Relaxed point defects in Dy3Au3Sb4 (I-43d)

Each is one defect in a periodic cell, named by the atoms that it adds and removes. Nearby atoms may have rearranged, and its site needn't be the most stable one. Unless it was free, the lattice is the bulk crystal's, which may come from another functional.

One Sb vacancy (Au18Dy18Sb23, charge +3), relaxed in r2SCAN:
59
Lattice="0 0 -9.8782 0 9.8782 0 14.8173 4.9391 -4.9391" pbc="T T T"
Sb 13.956 8.886 -13.903
Sb 11.478 13.19 -13.241
Dy 8.598 4.936 -12.347
Au 13.554 4.901 -12.294
Dy 11.042 9.888 -12.326
Sb 11.497 6.561 -11.505
Sb 8.226 8.292 -11.458
Dy 5.004 7.342 -11.142
Au 9.883 12.376 -11.106
Dy 14.77 7.426 -10.995
Sb 5.8 4.075 -10.753
Sb 13.959 10.734 -10.759
Sb 3.892 10.809 -10.705
Dy 2.511 3.836 -9.921
Au 7.433 6.167 -9.86
Au 2.561 8.614 -9.918
Au 12.323 8.658 -9.866
Dy 7.419 11.093 -9.871
Dy 12.314 13.566 -9.838
Sb 9.007 4.078 -8.996
Sb 10.723 10.753 -8.998
Au 4.957 2.463 -8.669
Dy 0.015 7.335 -8.598
Dy 9.875 7.422 -8.613
Sb 13.216 6.529 -8.255
Sb 6.549 8.251 -8.257
Sb 3.293 6.543 -8.249
Dy 13.591 9.921 -7.451
Au 1.214 4.882 -7.422
Dy 6.167 4.917 -7.407
Au 11.122 4.931 -7.4
Dy 3.851 9.832 -7.427
Au 8.641 9.858 -7.38
Sb 3.314 3.326 -6.602
Sb 6.565 11.491 -6.563
Sb 13.268 13.244 -6.51
Au 4.958 7.38 -6.168
Au 14.803 7.484 -6.179
Dy 9.9 12.331 -6.165
Sb 0.924 9.068 -5.984
Sb 9.017 5.814 -5.798
Sb 10.736 9.013 -5.767
Au 2.513 1.239 -5.037
Au 7.44 3.697 -4.959
Dy 2.473 6.143 -4.967
Dy 12.258 6.205 -4.944
Dy 7.389 8.674 -4.916
Au 12.415 11.077 -4.943
Sb 5.806 5.793 -4.09
Sb 4.045 9.017 -4.113
Dy 4.938 2.486 -3.752
Au 0.001 7.435 -3.757
Au 9.839 7.415 -3.671
Sb 1.643 3.276 -3.337
Sb 8.235 11.502 -3.301
Dy 1.298 9.892 -2.58
Au 3.707 4.935 -2.511
Au 6.088 9.891 -2.454
Sb 1.599 6.559 -1.64

One Sb vacancy (Au18Dy18Sb23, charge -3), relaxed in r2SCAN:
59
Lattice="0 0 -9.8782 0 9.8782 0 14.8173 4.9391 -4.9391" pbc="T T T"
Sb 13.956 8.967 -13.98
Sb 11.474 13.228 -13.17
Dy 8.671 4.944 -12.369
Au 13.61 5.062 -12.404
Dy 11.122 9.878 -12.366
Sb 8.267 8.282 -11.501
Sb 11.443 6.556 -11.412
Dy 4.929 7.406 -11.158
Dy 14.736 7.378 -11.113
Au 9.87 12.344 -11.098
Sb 5.812 4.042 -10.752
Sb 4.032 10.693 -10.751
Sb 13.956 10.761 -10.757
Dy 2.398 3.697 -9.976
Au 7.393 6.173 -9.886
Au 12.345 8.701 -9.868
Dy 7.389 11.105 -9.884
Dy 12.391 13.592 -9.864
Au 2.407 8.685 -9.804
Sb 8.993 4.084 -9.006
Sb 10.721 10.776 -8.988
Au 4.889 2.405 -8.671
Dy 9.874 7.41 -8.666
Dy 0.03 7.611 -8.614
Sb 3.388 6.5 -8.303
Sb 13.213 6.582 -8.289
Sb 6.524 8.268 -8.274
Au 1.2 4.973 -7.484
Dy 6.106 4.902 -7.441
Au 11.133 4.957 -7.414
Dy 3.617 9.781 -7.444
Au 8.635 9.867 -7.386
Dy 13.612 9.875 -7.377
Sb 3.23 3.251 -6.614
Sb 6.524 11.469 -6.553
Sb 13.232 13.24 -6.519
Au 4.953 7.4 -6.167
Dy 9.913 12.36 -6.143
Sb 9.023 5.815 -5.826
Sb 0.804 9.038 -5.842
Sb 10.769 9.035 -5.808
Au 7.423 3.701 -4.967
Dy 2.442 6.137 -4.977
Au 2.432 1.198 -4.926
Dy 12.524 6.19 -4.915
Dy 7.434 8.618 -4.932
Au 12.409 11.147 -4.917
Sb 5.816 5.792 -4.089
Sb 4.051 8.995 -4.079
Dy 4.917 2.426 -3.752
Au 0.033 7.404 -3.672
Au 9.947 7.389 -3.721
Sb 1.583 3.371 -3.376
Sb 8.286 11.479 -3.349
Au 3.735 4.892 -2.507
Au 6.172 9.897 -2.493
Dy 1.23 9.88 -2.309
Sb 1.674 6.527 -1.599
Au 0.1 2.375 -1.18

One Sb vacancy (Au18Dy18Sb23, charge -1), relaxed in r2SCAN:
59
Lattice="0 0 -9.8782 0 9.8782 0 14.8173 4.9391 -4.9391" pbc="T T T"
Sb 13.974 8.931 -13.992
Sb 11.486 13.217 -13.211
Dy 8.647 4.948 -12.37
Au 13.626 4.955 -12.37
Dy 11.107 9.906 -12.371
Sb 11.496 6.564 -11.5
Sb 8.273 8.293 -11.477
Dy 4.938 7.393 -11.147
Dy 14.77 7.399 -11.083
Au 9.88 12.364 -11.106
Sb 5.791 4.074 -10.751
Sb 13.96 10.758 -10.759
Sb 3.983 10.728 -10.724
Dy 2.405 3.702 -9.97
Au 7.416 6.181 -9.881
Au 12.344 8.68 -9.906
Dy 7.396 11.101 -9.874
Dy 12.382 13.592 -9.852
Au 2.46 8.665 -9.819
Sb 8.998 4.086 -9.021
Sb 10.726 10.763 -9.006
Au 4.917 2.434 -8.678
Dy 0.03 7.417 -8.606
Dy 9.891 7.425 -8.632
Sb 3.331 6.526 -8.272
Sb 13.196 6.584 -8.269
Sb 6.528 8.267 -8.275
Au 1.214 4.912 -7.443
Dy 6.139 4.914 -7.435
Au 11.12 4.945 -7.423
Dy 3.694 9.831 -7.408
Au 8.632 9.871 -7.387
Dy 13.597 9.882 -7.405
Sb 3.266 3.266 -6.614
Sb 6.529 11.48 -6.56
Sb 13.237 13.239 -6.507
Au 4.956 7.398 -6.176
Dy 9.901 12.361 -6.162
Sb 0.857 9.031 -5.862
Sb 9.025 5.816 -5.807
Sb 10.748 9.039 -5.803
Au 7.421 3.708 -4.965
Dy 2.447 6.182 -4.962
Au 2.442 1.225 -4.926
Dy 12.466 6.158 -4.938
Dy 7.416 8.644 -4.921
Au 12.396 11.117 -4.935
Sb 5.8 5.803 -4.087
Sb 4.061 9.012 -4.094
Dy 4.926 2.456 -3.74
Au 0.018 7.419 -3.686
Au 9.925 7.411 -3.714
Sb 1.57 3.351 -3.342
Sb 8.257 11.496 -3.329
Au 3.709 4.905 -2.511
Au 6.141 9.889 -2.455
Dy 1.231 9.882 -2.397
Sb 1.636 6.547 -1.598
Au 0.069 2.373 -1.189

One Sb vacancy (Au18Dy18Sb23, charge -2, atomic moments summing to 0.6 μB), relaxed in r2SCAN:
59
Lattice="0 0 -9.8782 0 9.8782 0 14.8173 4.9391 -4.9391" pbc="T T T"
Sb 13.964 8.951 -13.989
Sb 11.479 13.224 -13.19
Dy 8.659 4.949 -12.37
Au 13.615 5.009 -12.382
Dy 11.112 9.895 -12.369
Sb 11.468 6.564 -11.458
Sb 8.27 8.289 -11.489
Dy 4.933 7.4 -11.153
Dy 14.753 7.391 -11.095
Au 9.874 12.359 -11.1
Sb 5.799 4.057 -10.75
Sb 13.96 10.759 -10.758
Sb 4.006 10.707 -10.735
Dy 2.401 3.694 -9.975
Au 7.405 6.177 -9.884
Au 12.341 8.692 -9.889
Dy 7.392 11.103 -9.881
Dy 12.388 13.595 -9.86
Au 2.432 8.669 -9.807
Sb 8.995 4.087 -9.01
Sb 10.724 10.773 -8.997
Au 4.902 2.417 -8.674
Dy 9.884 7.418 -8.648
Dy 0.033 7.506 -8.607
Sb 3.362 6.509 -8.287
Sb 13.203 6.586 -8.28
Sb 6.526 8.268 -8.275
Au 1.208 4.939 -7.466
Dy 6.121 4.906 -7.44
Au 11.128 4.951 -7.418
Dy 3.657 9.802 -7.424
Au 8.633 9.871 -7.389
Dy 13.604 9.88 -7.392
Sb 3.246 3.255 -6.615
Sb 6.527 11.475 -6.556
Sb 13.234 13.239 -6.514
Au 4.955 7.397 -6.171
Dy 9.908 12.362 -6.154
Sb 0.832 9.033 -5.857
Sb 9.027 5.815 -5.816
Sb 10.759 9.039 -5.808
Au 7.423 3.705 -4.966
Dy 2.444 6.156 -4.969
Au 2.435 1.209 -4.924
Dy 12.498 6.173 -4.925
Dy 7.425 8.632 -4.928
Au 12.404 11.133 -4.925
Sb 5.809 5.797 -4.089
Sb 4.057 9.002 -4.087
Dy 4.921 2.441 -3.748
Au 0.026 7.416 -3.68
Au 9.938 7.404 -3.72
Sb 1.575 3.362 -3.359
Sb 8.271 11.491 -3.338
Au 3.722 4.897 -2.508
Au 6.156 9.893 -2.476
Dy 1.23 9.881 -2.345
Sb 1.653 6.535 -1.598
Au 0.085 2.371 -1.184

One interstitial Sb atom (Au18Dy18Sb25, charge +1), relaxed in r2SCAN:
61
Lattice="0 0 -9.8782 0 9.8782 0 14.8173 4.9391 -4.9391" pbc="T T T"
Sb 11.499 13.152 -13.2
Sb 13.068 8.135 -13.114
Dy 8.511 4.94 -12.397
Dy 10.824 9.958 -12.356
Au 13.531 4.949 -12.2
Sb 8.227 8.243 -11.482
Sb 11.279 6.333 -11.335
Dy 4.994 7.395 -11.068
Au 9.804 12.472 -11.129
Sb 13.967 10.689 -10.795
Sb 5.822 4.046 -10.738
Sb 4.098 10.671 -10.727
Au 12.25 8.59 -10.028
Dy 2.669 3.469 -9.888
Au 2.464 8.627 -9.868
Dy 7.429 11.034 -9.891
Dy 12.366 13.412 -9.873
Au 7.425 6.16 -9.841
Sb 10.634 10.716 -9.078
Sb 0.842 0.849 -8.982
Sb 8.928 4.042 -8.99
Au 5.061 2.374 -8.621
Dy 9.855 7.422 -8.58
Dy 0.046 7.603 -8.435
Sb 3.374 6.537 -8.258
Sb 13.195 6.57 -8.26
Sb 6.533 8.256 -8.258
Dy 13.328 9.863 -7.654
Au 11.095 4.905 -7.584
Au 1.267 4.949 -7.417
Dy 6.119 4.909 -7.415
Dy 3.689 9.848 -7.401
Au 8.625 9.868 -7.355
Sb 3.32 3.272 -6.593
Sb 13.157 13.161 -6.636
Sb 6.541 11.41 -6.498
Au 14.78 7.346 -6.157
Au 4.956 7.403 -6.155
Dy 9.893 12.335 -6.2
Dy 0.109 2.409 -5.957
Sb 9.034 5.769 -5.833
Sb 10.729 8.977 -5.809
Sb 0.873 9.016 -5.709
Au 7.418 3.685 -5.03
Dy 12.304 5.885 -5.018
Dy 2.513 6.043 -4.989
Au 12.295 11.092 -4.954
Au 2.608 1.187 -4.884
Dy 7.437 8.59 -4.934
Sb 5.796 5.753 -4.092
Sb 4.063 8.933 -4.05
Dy 4.987 2.452 -3.702
Au 0.036 7.288 -3.709
Au 9.863 7.339 -3.7
Sb 8.211 11.502 -3.355
Sb 1.659 3.25 -3.289
Au 3.728 4.89 -2.451
Au 6.16 9.842 -2.509
Dy 1.15 9.886 -2.457
Sb 1.767 6.638 -1.732
Sb 0.028 4.985 -0.083

One interstitial Sb atom (Au18Dy18Sb25, charge +3), relaxed in r2SCAN:
61
Lattice="0 0 -9.8782 0 9.8782 0 14.8173 4.9391 -4.9391" pbc="T T T"
Sb 12.82 8.032 -13.34
Sb 11.528 13.137 -13.176
Dy 8.515 4.947 -12.386
Au 13.525 5.066 -12.219
Dy 10.856 10.003 -12.243
Sb 8.248 8.238 -11.49
Sb 11.276 6.381 -11.286
Dy 4.982 7.38 -11.081
Au 9.781 12.479 -11.111
Sb 13.97 10.649 -10.805
Sb 5.822 4.059 -10.731
Sb 4.131 10.676 -10.73
Dy 2.682 3.446 -9.91
Sb 0.01 4.962 -9.853
Au 2.472 8.639 -9.872
Au 12.243 8.594 -9.94
Dy 7.419 11.043 -9.893
Dy 12.387 13.394 -9.91
Au 7.42 6.176 -9.829
Sb 0.826 0.856 -9.008
Sb 8.891 4.036 -8.983
Sb 10.649 10.738 -9.027
Au 5.059 2.382 -8.608
Dy 9.831 7.415 -8.546
Dy 0.053 7.62 -8.41
Sb 13.203 6.533 -8.275
Sb 3.362 6.557 -8.25
Sb 6.529 8.26 -8.246
Au 11.088 4.856 -7.648
Dy 13.402 9.85 -7.641
Au 1.271 4.924 -7.408
Dy 6.114 4.919 -7.4
Dy 3.71 9.847 -7.406
Au 8.6 9.883 -7.366
Sb 13.155 13.087 -6.688
Sb 3.321 3.28 -6.596
Sb 6.547 11.429 -6.474
Au 14.797 7.375 -6.173
Dy 9.88 12.326 -6.174
Au 4.957 7.41 -6.143
Dy 0.092 2.477 -5.973
Sb 10.734 9.002 -5.852
Sb 9.097 5.768 -5.797
Sb 0.848 9.068 -5.741
Dy 12.341 5.702 -5.124
Au 7.434 3.707 -5.007
Dy 2.531 6.046 -4.982
Au 2.564 1.204 -4.905
Dy 7.444 8.575 -4.925
Au 12.318 11.068 -4.923
Sb 5.801 5.765 -4.08
Sb 4.035 8.952 -4.054
Dy 4.988 2.453 -3.701
Au 0.056 7.292 -3.749
Au 9.974 7.381 -3.692
Sb 1.644 3.258 -3.299
Sb 8.224 11.496 -3.346
Au 3.718 4.883 -2.454
Au 6.164 9.836 -2.516
Dy 1.15 9.879 -2.473
Sb 1.744 6.625 -1.712

One interstitial Sb atom (Au18Dy18Sb25, charge -1), relaxed in r2SCAN:
61
Lattice="0 0 -9.8782 0 9.8782 0 14.8173 4.9391 -4.9391" pbc="T T T"
Sb 13.95 8.963 -13.878
Dy 14.768 12.14 -13.482
Sb 11.402 13.17 -13.239
Dy 8.628 4.911 -12.37
Au 13.521 4.815 -12.262
Dy 11.065 9.824 -12.342
Sb 11.478 6.521 -11.511
Sb 8.243 8.294 -11.485
Dy 4.965 7.41 -11.13
Au 9.857 12.307 -11.133
Dy 14.78 7.446 -10.857
Sb 5.811 4.103 -10.794
Sb 13.907 10.714 -10.711
Sb 4.06 10.804 -10.72
Au 2.579 8.624 -9.982
Dy 2.623 3.921 -9.853
Au 7.44 6.165 -9.93
Au 12.246 8.631 -9.853
Dy 7.396 11.075 -9.883
Dy 12.303 13.539 -9.893
Sb 0.091 0.068 -9.791
Sb 8.963 4.04 -9.051
Sb 10.671 10.729 -9.027
Dy 9.847 7.375 -8.685
Au 14.795 12.361 -8.667
Au 5.07 2.531 -8.634
Sb 3.304 6.619 -8.253
Sb 6.544 8.22 -8.294
Sb 1.614 1.694 -8.224
Sb 13.155 6.54 -8.244
Au 11.058 4.93 -7.476
Dy 6.233 4.953 -7.412
Au 8.624 9.795 -7.42
Dy 3.902 9.891 -7.394
Dy 13.538 9.858 -7.423
Au 1.284 4.926 -7.276
Sb 13.019 13.03 -6.663
Sb 6.6 11.458 -6.537
Sb 3.558 3.528 -6.405
Au 5.003 7.356 -6.174
Au 14.804 7.52 -6.161
Dy 9.858 12.281 -6.199
Sb 8.986 5.791 -5.849
Sb 10.718 9 -5.805
Sb 0.886 9.056 -5.823
Au 2.626 1.314 -4.959
Au 7.445 3.692 -4.953
Dy 12.164 6.226 -4.993
Dy 2.477 6.276 -4.934
Dy 7.397 8.646 -4.92
Au 12.329 11.045 -4.889
Sb 5.843 5.817 -4.055
Sb 4.1 9.014 -4.11
Dy 4.999 2.508 -3.672
Au 9.811 7.39 -3.697
Sb 1.619 3.314 -3.278
Sb 8.25 11.446 -3.349
Dy 1.333 9.858 -2.674
Au 3.7 4.989 -2.549
Au 6.136 9.893 -2.456
Sb 1.583 6.542 -1.648

One interstitial Sb atom (Au18Dy18Sb25, charge +2, atomic moments summing to 0.7 μB), relaxed in r2SCAN:
61
Lattice="0 0 -9.8782 0 9.8782 0 14.8173 4.9391 -4.9391" pbc="T T T"
Sb 12.896 8.149 -13.192
Sb 11.507 13.144 -13.195
Dy 8.509 4.957 -12.395
Dy 10.801 10.02 -12.287
Au 13.531 4.971 -12.211
Sb 8.237 8.239 -11.485
Sb 11.291 6.334 -11.297
Dy 4.984 7.387 -11.067
Au 9.785 12.509 -11.112
Sb 13.971 10.671 -10.802
Sb 5.824 4.053 -10.737
Sb 4.115 10.669 -10.728
Au 12.256 8.594 -10
Dy 2.684 3.451 -9.907
Au 2.459 8.634 -9.867
Dy 7.427 11.04 -9.89
Dy 12.377 13.398 -9.88
Au 7.422 6.169 -9.832
Sb 10.638 10.726 -9.054
Sb 0.827 0.859 -8.995
Sb 8.909 4.05 -8.968
Au 5.065 2.376 -8.616
Dy 9.846 7.419 -8.567
Dy 0.044 7.599 -8.433
Sb 3.361 6.543 -8.252
Sb 13.202 6.548 -8.274
Sb 6.529 8.259 -8.25
Au 11.098 4.882 -7.595
Dy 13.36 9.85 -7.65
Au 1.262 4.914 -7.418
Dy 6.112 4.913 -7.409
Dy 3.701 9.843 -7.409
Au 8.613 9.871 -7.357
Sb 13.164 13.136 -6.65
Sb 3.322 3.272 -6.602
Sb 6.547 11.42 -6.487
Au 14.808 7.353 -6.185
Dy 9.891 12.33 -6.181
Au 4.956 7.405 -6.149
Dy 0.094 2.421 -5.988
Sb 9.075 5.774 -5.807
Sb 10.729 8.987 -5.831
Sb 0.868 9.023 -5.728
Dy 12.344 5.824 -5.06
Au 7.427 3.702 -5.025
Dy 2.516 6.045 -4.99
Au 2.583 1.193 -4.906
Dy 7.445 8.578 -4.925
Au 12.315 11.074 -4.949
Sb 5.796 5.76 -4.088
Sb 4.051 8.944 -4.054
Dy 4.986 2.45 -3.708
Au 0.038 7.283 -3.722
Au 9.945 7.366 -3.684
Sb 1.653 3.255 -3.313
Sb 8.204 11.513 -3.347
Au 3.723 4.886 -2.455
Au 6.162 9.834 -2.51
Dy 1.163 9.876 -2.473
Sb 1.756 6.627 -1.72
Sb 0.03 4.95 -0.033

One interstitial Sb atom (Au18Dy18Sb25, charge +4, atomic moments summing to 0.7 μB), relaxed in r2SCAN:
61
Lattice="0 0 -9.8782 0 9.8782 0 14.8173 4.9391 -4.9391" pbc="T T T"
Sb 12.857 8.089 -13.263
Sb 11.53 13.138 -13.178
Dy 8.499 4.953 -12.394
Dy 10.792 10.025 -12.267
Au 13.528 5.076 -12.243
Sb 8.24 8.228 -11.502
Sb 11.276 6.363 -11.3
Dy 4.982 7.381 -11.07
Au 9.768 12.498 -11.109
Sb 13.986 10.655 -10.797
Sb 5.819 4.058 -10.727
Sb 4.127 10.671 -10.725
Au 12.24 8.597 -9.994
Dy 2.697 3.446 -9.907
Sb 0.016 4.942 -9.865
Au 2.469 8.64 -9.866
Dy 7.41 11.035 -9.89
Dy 12.388 13.399 -9.914
Au 7.418 6.172 -9.83
Sb 10.648 10.727 -9.059
Sb 0.841 0.87 -8.993
Sb 8.901 4.042 -8.972
Au 5.066 2.379 -8.6
Dy 9.825 7.42 -8.564
Dy 0.046 7.626 -8.413
Sb 3.355 6.547 -8.253
Sb 13.208 6.542 -8.286
Sb 6.53 8.255 -8.243
Dy 13.39 9.851 -7.663
Au 11.098 4.864 -7.637
Au 1.264 4.903 -7.43
Dy 6.114 4.917 -7.406
Dy 3.718 9.843 -7.398
Au 8.62 9.868 -7.368
Sb 13.16 13.099 -6.665
Sb 3.321 3.281 -6.588
Sb 6.559 11.417 -6.478
Au 14.769 7.364 -6.156
Dy 9.887 12.325 -6.158
Au 4.948 7.407 -6.148
Dy 0.118 2.46 -5.952
Sb 9.092 5.767 -5.805
Sb 10.742 8.995 -5.831
Sb 0.841 9.068 -5.74
Dy 12.336 5.737 -5.128
Au 7.428 3.705 -5.019
Dy 2.529 6.039 -4.988
Au 2.575 1.2 -4.893
Dy 7.439 8.563 -4.926
Au 12.337 11.055 -4.925
Sb 5.791 5.756 -4.09
Sb 4.034 8.939 -4.052
Dy 4.985 2.46 -3.698
Au 0.053 7.302 -3.737
Au 9.998 7.359 -3.695
Sb 1.639 3.253 -3.284
Sb 8.208 11.514 -3.343
Au 6.158 9.836 -2.522
Dy 1.161 9.88 -2.473
Au 3.713 4.886 -2.446
Sb 1.742 6.631 -1.709

One interstitial Dy atom (Au18Dy19Sb24, charge +3, atomic moments summing to 1.5 μB), loosely relaxed in r2SCAN:
61
Lattice="0 0 -9.8782 0 9.8782 0 14.8173 4.9391 -4.9391" pbc="T T T"
Sb 13.991 9.04 -14.046
Sb 11.406 13.193 -13.278
Au 13.563 4.876 -12.38
Dy 8.922 5.161 -12.394
Dy 11.54 9.848 -12.239
Sb 7.214 2.609 -12.143
Sb 8.283 8.357 -11.552
Sb 11.562 6.607 -11.534
Dy 4.926 7.459 -11.293
Dy 14.813 7.391 -11.202
Au 9.904 12.23 -11.193
Sb 4.138 10.676 -10.792
Sb 14.066 10.703 -10.736
Sb 5.557 4.307 -10.505
Au 7.433 6.204 -9.951
Au 2.508 8.607 -9.969
Dy 2.44 3.551 -9.901
Dy 12.377 13.533 -9.932
Au 12.448 8.636 -9.762
Dy 7.464 10.805 -9.649
Sb 0.852 0.794 -9.054
Sb 9.076 4.144 -9.148
Sb 10.701 10.698 -9.05
Dy 0.016 7.399 -8.725
Dy 9.88 7.459 -8.698
Au 5.023 2.355 -8.64
Sb 3.35 6.473 -8.42
Sb 13.316 6.519 -8.334
Sb 6.543 8.176 -8.237
Au 11.174 5.09 -7.573
Au 1.264 4.924 -7.515
Dy 3.643 9.827 -7.488
Dy 6.316 4.895 -7.357
Dy 13.667 9.899 -7.399
Au 8.642 9.766 -7.144
Sb 3.294 3.258 -6.654
Dy 10.013 12.52 -6.562
Sb 13.209 13.23 -6.611
Sb 6.608 11.453 -6.448
Au 4.764 7.303 -6.254
Sb 0.847 8.932 -5.885
Sb 10.881 9.008 -5.871
Sb 9.146 5.81 -5.797
Au 2.358 1.168 -5.039
Dy 2.422 6.074 -4.98
Dy 12.378 6.135 -4.962
Dy 7.214 8.175 -5.004
Au 12.3 11.167 -4.988
Au 7.618 3.645 -4.924
Sb 5.737 5.662 -4.179
Sb 4.028 9.004 -4.158
Dy 4.737 2.462 -4.026
Dy 8.89 10.824 -4.013
Au 0.042 7.419 -3.736
Au 9.955 7.65 -3.733
Sb 1.581 3.279 -3.366
Au 6.214 9.873 -2.692
Au 3.687 4.852 -2.533
Dy 1.218 9.838 -2.507
Sb 1.629 6.502 -1.674
Au 0.011 2.413 -1.258

One interstitial Dy atom (Au18Dy19Sb24, charge +4, atomic moments summing to 0.8 μB), loosely relaxed in r2SCAN:
61
Lattice="0 0 -9.8782 0 9.8782 0 14.8173 4.9391 -4.9391" pbc="T T T"
Sb 13.988 9.038 -14.049
Sb 11.396 13.168 -13.267
Au 13.554 4.876 -12.38
Dy 8.943 5.179 -12.356
Sb 7.237 2.628 -12.154
Dy 11.546 9.854 -12.234
Sb 8.285 8.365 -11.552
Sb 11.568 6.617 -11.535
Dy 4.928 7.461 -11.303
Dy 14.815 7.389 -11.205
Au 9.904 12.237 -11.177
Sb 4.15 10.677 -10.799
Sb 14.071 10.707 -10.74
Sb 5.543 4.322 -10.506
Au 2.512 8.607 -9.972
Dy 2.433 3.551 -9.905
Au 7.421 6.216 -9.933
Dy 12.38 13.543 -9.909
Au 12.458 8.638 -9.763
Dy 7.452 10.807 -9.65
Sb 9.073 4.161 -9.154
Sb 0.841 0.78 -9.068
Sb 10.7 10.696 -9.054
Dy 0.019 7.391 -8.731
Dy 9.891 7.472 -8.712
Au 5.022 2.355 -8.643
Sb 3.349 6.473 -8.417
Sb 13.292 6.514 -8.323
Sb 6.543 8.185 -8.229
Au 1.264 4.917 -7.52
Au 11.142 5.096 -7.533
Dy 3.638 9.826 -7.494
Dy 6.301 4.894 -7.354
Dy 13.678 9.898 -7.407
Au 8.646 9.769 -7.148
Sb 3.296 3.253 -6.655
Dy 10.036 12.507 -6.617
Sb 13.203 13.238 -6.614
Sb 6.614 11.445 -6.442
Au 4.757 7.304 -6.252
Sb 0.839 8.928 -5.888
Sb 10.876 8.996 -5.874
Sb 9.124 5.788 -5.739
Au 2.358 1.163 -5.046
Dy 2.416 6.071 -4.983
Dy 12.396 6.152 -4.957
Dy 7.209 8.166 -5.015
Au 12.29 11.163 -5.016
Au 7.639 3.615 -4.911
Sb 5.738 5.644 -4.19
Sb 4.032 9.011 -4.16
Dy 4.73 2.459 -4.025
Dy 8.9 10.804 -3.984
Au 0.045 7.417 -3.733
Au 9.96 7.655 -3.731
Sb 1.578 3.274 -3.377
Au 6.229 9.89 -2.702
Au 3.682 4.851 -2.542
Dy 1.223 9.84 -2.511
Sb 1.634 6.508 -1.675
Au 0.01 2.418 -1.267

One interstitial Dy atom (Au18Dy19Sb24, charge +2, atomic moments summing to 0.8 μB), relaxed in r2SCAN:
61
Lattice="0 0 -9.8782 0 9.8782 0 14.8173 4.9391 -4.9391" pbc="T T T"
Sb 13.988 9.028 -14.043
Sb 11.408 13.203 -13.28
Au 13.568 4.883 -12.379
Dy 8.908 5.16 -12.395
Dy 11.528 9.849 -12.243
Sb 7.196 2.625 -12.132
Sb 11.557 6.605 -11.539
Sb 8.287 8.358 -11.546
Dy 4.918 7.466 -11.294
Au 9.918 12.213 -11.203
Sb 4.114 10.673 -10.797
Sb 14.06 10.702 -10.735
Sb 5.548 4.311 -10.496
Au 7.427 6.199 -9.96
Au 2.495 8.597 -9.956
Dy 2.451 3.535 -9.886
Dy 12.379 13.531 -9.941
Au 12.448 8.632 -9.764
Dy 7.476 10.825 -9.65
Sb 9.072 4.134 -9.15
Sb 0.863 0.808 -9.04
Sb 10.731 10.708 -9.046
Dy 0.012 7.405 -8.717
Dy 9.87 7.462 -8.71
Au 5.053 2.351 -8.639
Sb 3.351 6.465 -8.421
Sb 13.323 6.515 -8.34
Sb 6.524 8.175 -8.252
Au 11.176 5.096 -7.58
Au 1.257 4.93 -7.512
Dy 3.65 9.833 -7.495
Dy 6.301 4.893 -7.36
Dy 13.671 9.895 -7.386
Au 8.647 9.772 -7.164
Sb 3.295 3.254 -6.656
Dy 10.015 12.523 -6.556
Sb 13.211 13.235 -6.609
Sb 6.613 11.435 -6.429
Dy 0 2.454 -6.252
Au 4.751 7.298 -6.253
Sb 0.847 8.933 -5.883
Sb 10.877 9.017 -5.868
Sb 9.145 5.825 -5.821
Au 2.364 1.162 -5.035
Dy 2.421 6.064 -4.978
Dy 12.374 6.135 -4.959
Dy 7.203 8.203 -5.011
Au 12.311 11.17 -4.982
Au 7.628 3.651 -4.945
Sb 5.746 5.666 -4.171
Sb 4.039 8.99 -4.146
Dy 4.755 2.457 -4.045
Dy 8.865 10.838 -4.002
Au 0.038 7.416 -3.736
Au 9.941 7.644 -3.74
Sb 1.584 3.274 -3.366
Au 6.217 9.873 -2.675
Au 3.692 4.836 -2.539
Dy 1.228 9.834 -2.506
Sb 1.633 6.492 -1.677
Au 0.017 2.409 -1.257

One interstitial Au atom (Au19Dy18Sb24, charge +1), loosely relaxed in r2SCAN:
61
Lattice="0 0 -9.8782 0 9.8782 0 14.8173 4.9391 -4.9391" pbc="T T T"
Sb 13.932 9.02 -13.952
Dy 14.813 12.344 -13.613
Sb 11.446 13.19 -13.234
Dy 8.628 5.014 -12.39
Au 13.559 4.876 -12.313
Dy 11.239 9.887 -12.181
Sb 11.514 6.579 -11.498
Sb 8.258 8.287 -11.537
Dy 4.904 7.415 -11.135
Au 9.897 12.398 -11.098
Sb 5.79 4.063 -10.742
Sb 4.06 10.751 -10.744
Sb 14.001 10.755 -10.733
Dy 2.477 3.68 -9.87
Au 7.35 6.199 -9.921
Au 2.471 8.655 -9.893
Dy 12.353 13.575 -9.87
Au 12.433 8.65 -9.808
Dy 7.404 11.076 -9.831
Sb 8.981 4.137 -9.061
Sb 0.827 0.846 -9.001
Sb 10.726 10.762 -9.013
Dy 9.852 7.41 -8.815
Au 4.965 2.445 -8.628
Sb 3.311 6.541 -8.313
Sb 13.278 6.528 -8.29
Sb 6.507 8.269 -8.276
Au 1.23 4.948 -7.451
Au 11.107 5.061 -7.496
Dy 6.119 4.953 -7.438
Au 8.66 9.805 -7.407
Dy 3.649 9.887 -7.43
Dy 13.698 9.924 -7.427
Sb 3.315 3.335 -6.554
Sb 13.16 13.218 -6.577
Sb 6.566 11.448 -6.537
Dy 9.864 12.52 -6.36
Dy 0.012 2.466 -6.209
Au 4.849 7.399 -6.202
Sb 11.037 8.742 -6.099
Sb 9.003 5.845 -5.825
Sb 0.872 9.017 -5.821
Au 7.4 3.739 -5.029
Au 12.355 11.111 -4.964
Au 2.456 1.245 -4.943
Dy 2.452 6.149 -4.94
Dy 12.403 6.061 -4.928
Dy 7.254 8.498 -4.937
Au 9.546 10.243 -4.605
Sb 5.744 5.784 -4.103
Sb 4.025 9.025 -4.08
Dy 4.888 2.495 -3.744
Au 9.949 7.422 -3.738
Au 0.04 7.453 -3.71
Sb 1.589 3.331 -3.324
Sb 8.028 11.724 -3.128
Au 3.688 4.917 -2.451
Dy 1.215 9.891 -2.468
Au 6.124 9.857 -2.481
Sb 1.613 6.552 -1.611
Au 0.009 2.476 -1.213
